Relaxed structures: amorphous Fe67B25Hf8

A learned potential made each cell by melting and quenching, and DFT then relaxed it at 0 K.

A cell of the glass, with its volume free (B24Fe65Hf8), relaxed in r2SCAN:
97
Lattice="10.2161 0 0 0 10.2161 0 0 0 10.2161" pbc="T T T"
Fe 5.508 0.171 0.087
B 0.361 2.384 0.105
Fe 1.123 0.318 0.333
Fe 2.46 2.678 0.443
Fe 8.606 5.422 0.371
B 6.502 2.333 0.509
B 2.358 4.773 0.53
Fe 8.56 2.812 0.568
Fe 1.129 6.338 0.691
Fe 6.415 6.887 0.899
Fe 4.57 8.464 0.931
Fe 9.98 8.249 0.968
Fe 7.434 9.075 1.101
Fe 9.194 0.507 1.157
Fe 6.177 4.462 1.2
B 7.203 0.934 1.309
Fe 0.401 4.145 1.33
B 3.848 4.237 1.301
Fe 3.672 6.324 1.299
B 8.397 7.162 1.541
Fe 3.178 0.318 1.56
Fe 4.634 2.382 1.566
Fe 2.034 8.216 2.133
B 7.695 5.92 2.545
B 5.955 8.535 2.475
Fe 5.516 0.379 2.565
Hf 0.566 1.952 2.621
Fe 7.071 2.52 2.601
Fe 8.654 4.158 2.652
Fe 2.28 4.404 2.78
Fe 9.996 6.356 2.755
Fe 0.218 9.455 3.047
Fe 4.659 4.286 3.243
Fe 5.77 6.616 3.168
Fe 7.94 0.296 3.304
Fe 4.024 8.656 3.255
Fe 7.798 7.967 3.397
B 2.247 10.132 3.361
Fe 3.106 2.139 3.529
B 0.21 4.41 3.557
B 1.06 7.445 3.784
Fe 6.817 4.602 4.075
Hf 3.497 6.441 4.446
Fe 5.949 9.244 4.481
B 9.486 0.156 4.666
Fe 3.743 0.28 4.786
Hf 5.638 2.085 4.841
Fe 8.787 5.598 4.81
Fe 2.036 8.691 4.939
Fe 1.208 0.861 4.968
Fe 1.22 3.327 4.954
Hf 8.801 2.574 5.051
Fe 1.013 5.806 5.094
Fe 9.648 8.195 5.059
Fe 3.369 4.007 5.309
B 5.323 4.644 5.449
B 4.215 8.637 5.464
Fe 7.766 9.974 5.71
Hf 6.297 7.052 5.996
Fe 2.967 1.858 6.383
B 9.789 6.562 6.528
Fe 7.132 4.216 6.625
B 0.583 2.528 6.711
B 2.569 5.886 6.654
Fe 9.8 4.453 6.775
Fe 1.129 7.802 7.035
Fe 2.537 9.775 7.044
Hf 10.081 0.14 7.103
Fe 7.175 1.735 7.135
B 8.29 5.913 7.084
Fe 3.636 7.641 7.115
Fe 4.934 3.132 7.188
Fe 4.515 5.44 7.224
B 0.979 5.729 7.347
Fe 8.424 8.033 7.268
Hf 5.237 10.058 7.296
Fe 2.113 3.939 7.412
B 7.689 9.902 7.748
Fe 9.147 2.682 8.158
B 8.57 4.71 8.444
B 3.239 2.628 8.515
Fe 1.324 1.859 8.553
Fe 6.972 6.08 8.738
Fe 2.457 5.995 8.823
Fe 9.862 6.646 8.81
Fe 6.9 3.602 8.999
Fe 6.71 8.562 9.034
Fe 4.751 7.148 9.1
Fe 3.282 0.587 9.18
Fe 0.457 4.369 9.213
Fe 5.086 2.163 9.256
Fe 9.147 9.249 9.266
Fe 7.566 0.976 9.367
B 9.719 1.105 9.434
Fe 4.144 4.406 9.437
Hf 2.135 8.42 9.524
B 8.232 7.478 10.012

A cell of the glass, with its volume free (B26Fe69Hf8), relaxed in r2SCAN:
103
Lattice="10.3689 0 0 0 10.3689 0 0 0 10.3689" pbc="T T T"
Fe 4.458 1.663 0.037
Fe 8.724 2.696 0.064
B 4.196 8.072 0.114
Fe 5.617 9.638 0.088
Fe 0.576 1.379 0.23
B 2.483 0.672 0.252
B 0.273 3.49 0.319
Fe 9.74 7.052 0.268
Fe 1.271 5.337 0.446
Fe 7.338 6.205 0.356
Fe 6.797 1.21 0.468
Hf 1.599 8.546 0.526
Fe 7.711 8.634 0.731
Fe 6.331 3.614 0.884
Fe 8.962 0.506 1.141
Fe 3.997 3.962 1.561
B 5.553 5.469 1.636
Fe 3.256 6.542 1.561
Fe 3.68 9.755 1.61
Fe 9.289 4.692 1.674
Fe 5.562 7.716 1.816
Fe 2.694 1.792 2.026
B 8.729 6.796 1.951
Fe 1.08 0.119 2.143
Fe 0.167 2.531 2.22
Fe 9.583 8.747 2.24
Fe 0.564 6.518 2.35
Fe 7.946 2.38 2.566
Fe 1.883 4.405 2.843
Fe 7.119 5.844 2.822
B 7.699 7.926 2.849
Fe 7.115 9.984 2.836
Hf 5.286 1.689 2.863
B 5.903 4.142 2.862
B 5.082 9.445 3.054
Fe 9.34 0.46 3.537
Fe 4.535 5.823 3.463
B 2.506 6.387 3.695
Hf 1.181 8.564 3.946
Fe 3.247 0.123 3.991
Fe 9.1 6.625 4.015
Fe 3.813 8.095 3.951
Fe 2.951 2.686 4.217
Fe 9.691 2.922 4.349
Fe 6.194 7.671 4.264
Fe 0.994 1.126 4.425
Fe 7.667 4.093 4.405
Fe 4.919 3.815 4.628
Fe 0.804 5.766 4.643
B 6.248 5.505 4.684
B 3.004 4.928 4.754
Fe 8.268 8.896 4.815
Fe 5.536 10.029 4.916
B 9.48 4.853 5.262
Hf 7.634 1.268 5.437
B 9.91 10.059 5.424
B 2.572 1.11 5.755
Fe 4.63 1.72 5.75
B 4.628 8.154 5.789
Hf 1.286 3.553 6.045
Fe 7.824 6.152 5.991
Fe 5.055 6.195 6.087
Fe 10.102 7.855 6.089
Hf 2.522 6.917 6.38
Fe 1.365 9.802 6.374
Fe 3.736 9.8 6.534
Fe 6.41 8.658 6.562
Fe 10.213 1.392 6.736
Fe 8.917 3.551 6.735
Fe 3.698 4.15 6.683
B 8.206 8.02 6.811
Hf 6.252 3.757 6.962
Fe 10.346 5.597 7.132
Fe 8.893 9.886 7.457
Fe 3.03 1.436 7.739
B 8.276 5.22 7.749
Hf 5.812 0.536 8.033
B 4.204 5.733 8.01
B 2.549 8.807 7.971
Fe 6.449 6.328 8.149
Fe 8.042 1.939 8.213
B 2.495 3.207 8.184
Fe 4.661 8.005 8.162
Fe 0.71 8.093 8.217
Fe 2.001 5.025 8.407
Fe 8.904 7.062 8.426
Fe 0.397 2.769 8.595
Fe 1.233 0.164 8.707
Fe 7.235 8.638 8.757
B 9.605 0.927 9.026
Fe 4.455 3.76 9.093
B 0.654 6.373 9.157
B 6.271 2.577 9.325
Fe 7.349 4.368 9.291
Fe 2.812 6.98 9.291
Fe 3.573 9.881 9.343
Fe 9.662 4.8 9.372
B 7.946 0.101 9.474
Fe 9.68 9.317 9.768
B 5.986 7.691 10.008
Fe 4.937 5.969 10.083
Fe 2.306 3.053 10.286
B 3.151 5.017 10.267

A cell of the glass, with its volume free (B24Fe65Hf8), relaxed in r2SCAN:
97
Lattice="10.1919 0 0 0 10.1919 0 0 0 10.1919" pbc="T T T"
Fe 7.582 7.922 0.054
Fe 3.17 8.95 0.109
Fe 0.755 9.999 0.163
B 5.688 2.503 0.253
Fe 4.517 0.777 0.402
B 5.925 4.197 0.643
Fe 3.613 3.203 0.749
Hf 2.277 5.832 0.708
Hf 8.323 0.085 0.794
Fe 9.87 4.678 0.978
Fe 7.715 3.089 1.186
Fe 9.99 7.394 1.24
Fe 4.813 5.752 1.455
Fe 5.853 8.984 1.462
Fe 2.217 1.107 1.559
B 4.047 7.694 1.559
Fe 10.082 2.133 1.707
Hf 7.404 5.789 1.945
Fe 1.883 8.396 1.99
Fe 5.982 1.407 2.123
B 3.481 4.424 2.453
Fe 3.847 9.613 2.52
Fe 0.249 10.072 2.491
Fe 8.091 8.106 2.616
Fe 5.545 3.792 2.717
B 9.234 3.728 2.823
Fe 1.408 3.804 2.822
B 7.043 9.864 2.91
B 1.219 6.777 2.954
Fe 9.672 5.854 3.225
Fe 3.349 6.576 3.178
Fe 5.632 7.717 3.33
B 1.196 1.502 3.428
Fe 8.033 1.619 3.414
B 8.724 9.813 3.41
Hf 3.541 2.07 3.57
B 5.477 5.672 3.712
B 10.006 2.453 3.867
Fe 5.469 0.04 4.095
Fe 7.627 4.095 4.086
Fe 10.04 8.171 4.11
Fe 2.19 9.933 4.236
B 1.38 5.613 4.27
B 3.976 8.492 4.306
Fe 5.805 2.442 4.593
Fe 3.407 4.624 4.551
Fe 10.095 0.407 4.937
Fe 10.059 4.262 4.908
Fe 2.084 7.52 4.927
Fe 7.559 9.382 5.022
Hf 7.466 6.727 5.074
B 7.062 1.107 5.35
B 5.548 8.554 5.315
Fe 1.405 2.451 5.429
Fe 5.713 4.558 5.502
Fe 4.546 6.735 5.505
Fe 8.841 2.306 5.722
Fe 10.025 6.3 5.951
B 1.343 9.255 6.094
Fe 3.645 8.949 6.24
Fe 3.829 2.98 6.299
Fe 1.993 5.446 6.334
Fe 5.266 0.598 6.484
Fe 2.709 0.783 6.645
Fe 9.445 8.612 6.626
Fe 8.089 4.508 6.69
Fe 6.568 2.558 6.812
B 4.054 5.052 6.8
B 1.239 7.584 6.834
Fe 7.964 0.475 7.104
Fe 0.291 3.72 7.315
B 2.124 2.518 7.526
B 5.258 3.962 7.517
Fe 5.965 5.924 7.476
Hf 6.553 8.483 7.581
Hf 0.231 0.931 7.702
B 8.442 2.638 7.793
Fe 8.457 6.584 7.843
Hf 3.375 7.047 8.073
Fe 1.683 9.052 8.193
Fe 2.513 4.298 8.403
Fe 4.287 9.788 8.449
Fe 4.444 2.27 8.5
Fe 0.642 6.308 8.592
Fe 6.788 3.458 8.978
Fe 8.97 4.485 8.984
Fe 6.631 1.059 9.078
Fe 9.566 8.446 9.072
Fe 2.498 1.156 9.246
Fe 4.617 4.847 9.303
Fe 6.93 5.733 9.622
Fe 9.128 2.196 9.654
B 5.988 9.377 9.734
B 8.981 6.37 9.919
Fe 5.118 7.428 9.925
Fe 1.206 3.085 10.043
B 1.35 7.963 9.974

A cell of the glass, with its volume free (B26Fe69Hf8), relaxed in r2SCAN:
103
Lattice="10.3791 0 0 0 10.3791 0 0 0 10.3791" pbc="T T T"
Fe 9.574 0.925 0.098
Fe 7.858 2.627 0.082
Fe 3.619 2.277 0.21
Fe 1.787 5.97 0.173
B 2.251 0.431 0.291
Fe 5.793 1.08 0.266
Fe 2.71 8.514 0.426
Fe 7.394 9.55 0.448
B 9.576 9.237 0.547
B 5.803 5.415 0.565
Fe 7.895 4.898 0.947
Fe 6.717 7.277 0.906
Fe 1.413 2.296 1.08
Fe 4.179 6.653 1.051
Fe 0.491 7.855 1.417
B 7.764 1.19 1.531
Fe 4.661 4.045 1.588
Fe 5.01 8.831 1.809
Fe 0.903 10.345 1.794
Fe 3.541 0.352 1.885
Fe 2.366 4.538 1.89
B 2.202 6.667 2.006
B 4.716 2.012 2.104
Fe 9.438 2.396 2.08
Fe 0.006 5.582 2.057
Fe 8.864 10.035 2.318
Fe 6.611 2.882 2.354
Fe 8.526 7.19 2.514
B 7.128 8.83 2.496
Fe 6.243 0.326 2.661
Fe 6.327 5.451 2.657
B 0.857 1.671 2.939
Fe 2.647 8.492 2.851
Fe 2.769 2.458 3.022
B 6.317 7.431 3
Fe 0.606 3.688 3.522
Fe 0.357 8.771 3.584
Hf 4.194 6.357 3.689
B 3.951 9.789 3.75
Hf 8.443 4.421 3.848
Fe 7.959 1.629 3.944
Fe 4.503 3.7 3.968
Fe 1.59 6.26 3.957
Fe 4.679 1.3 4.144
Fe 2.145 0.274 4.17
Fe 10.043 0.68 4.23
B 2.515 4.399 4.21
Fe 5.572 8.887 4.402
Fe 8.189 9.281 4.441
B 1.142 2.061 4.614
B 6.258 2.734 4.66
Fe 7.054 6.957 4.899
Hf 9.753 6.99 5.037
Fe 6.107 4.805 5.222
Fe 6.493 0.65 5.5
Hf 2.602 8.296 5.542
Fe 2.795 2.613 5.574
Fe 9.835 2.791 5.723
Fe 0.735 4.779 5.811
Fe 0.077 9.395 5.929
B 6.936 8.86 6.005
Fe 3.889 0.162 6.171
Fe 7.577 2.96 6.225
Hf 3.382 5.201 6.437
Fe 8.633 0.394 6.544
Fe 0.991 1.122 6.472
Fe 8.256 5.267 6.504
Fe 5.226 7.592 6.545
Fe 5.007 2.444 6.573
B 1.297 6.583 6.621
B 10.019 6.079 7.315
Fe 8.127 7.693 7.29
B 2.865 1.512 7.463
Fe 5.831 4.629 7.523
Fe 1.298 3.227 7.614
B 9.848 4.279 7.569
B 4.01 8.954 7.662
Fe 2.116 9.845 7.684
Fe 0.382 8.003 7.774
Hf 6.188 10.007 7.999
B 0.049 10.376 7.954
B 4.728 6.403 8.131
Fe 9.351 2.031 8.204
Fe 6.817 2.137 8.221
Fe 3.545 3.236 8.324
Fe 2.847 7.385 8.285
Fe 1.326 5.435 8.385
Fe 7.991 4.301 8.677
B 4.881 1.753 8.845
Fe 8.823 9.511 8.839
Fe 1.404 1.458 9.101
Fe 6.507 6.141 9.185
B 7.182 8.103 9.31
B 7.777 0.831 9.442
Fe 3.773 10.334 9.354
Fe 4.998 8.096 9.498
Fe 3.933 5.219 9.563
B 1.217 7.544 9.6
Fe 0.798 9.473 9.73
Fe 5.769 3.625 9.828
B 2.232 3.817 9.823
Hf 9.255 6.895 9.861
Hf 10.223 3.83 10.122
